Relaxed crystal structures

YbPdAl (Pnma), relaxed in r2SCAN:
{"group": "Pnma", "cell": {"a": 6.952, "b": 4.285, "c": 7.897}, "sites": [["Yb", "4c", 0.0315, 0.25, 0.1774], ["Pd", "4c", 0.2755, 0.25, 0.8764], ["Al", "4c", 0.1387, 0.25, 0.5602]]}

Ag2Al (Pnma), relaxed in r2SCAN:
{"group": "Pnma", "cell": {"a": 5.064, "b": 4.546, "c": 8.606}, "sites": [["Ag", "4c", 0.3297, 0.25, 0.0086], ["Ag", "4c", 0.3562, 0.25, 0.6739], ["Al", "4c", 0.3255, 0.25, 0.3369]]}

AgZnAl (Pnma), relaxed in r2SCAN:
{"group": "Pnma", "cell": {"a": 4.75, "b": 4.817, "c": 8.218}, "sites": [["Ag", "4c", 0.3193, 0.25, 0.0023], ["Zn", "4c", 0.3289, 0.25, 0.6727], ["Al", "4c", 0.3234, 0.25, 0.3367]]}

ZnAl2 (Pnma), relaxed in r2SCAN:
{"group": "Pnma", "cell": {"a": 5.605, "b": 3.973, "c": 8.393}, "sites": [["Zn", "4c", 0.1275, 0.25, 0.584], ["Al", "4c", 0.1208, 0.25, 0.2533], ["Al", "4c", 0.1268, 0.25, 0.9178]]}

AgZnAl (P-3m1), relaxed in r2SCAN:
{"group": "P-3m1", "cell": {"a": 2.889, "c": 13.1}, "sites": [["Al", "2d", "1/3", "2/3", 0.0837], ["Ag", "2d", "1/3", "2/3", 0.7463], ["Zn", "2d", "1/3", "2/3", 0.422]]}

AgZnAl (Ama2), relaxed in r2SCAN:
{"group": "Ama2", "cell": {"a": 4.826, "b": 4.738, "c": 8.22}, "sites": [["Ag", "4b", 0.25, 0.3154, 0], ["Zn", "4b", 0.25, 0.3213, 0.3323], ["Al", "4b", 0.25, 0.3196, 0.6675]]}
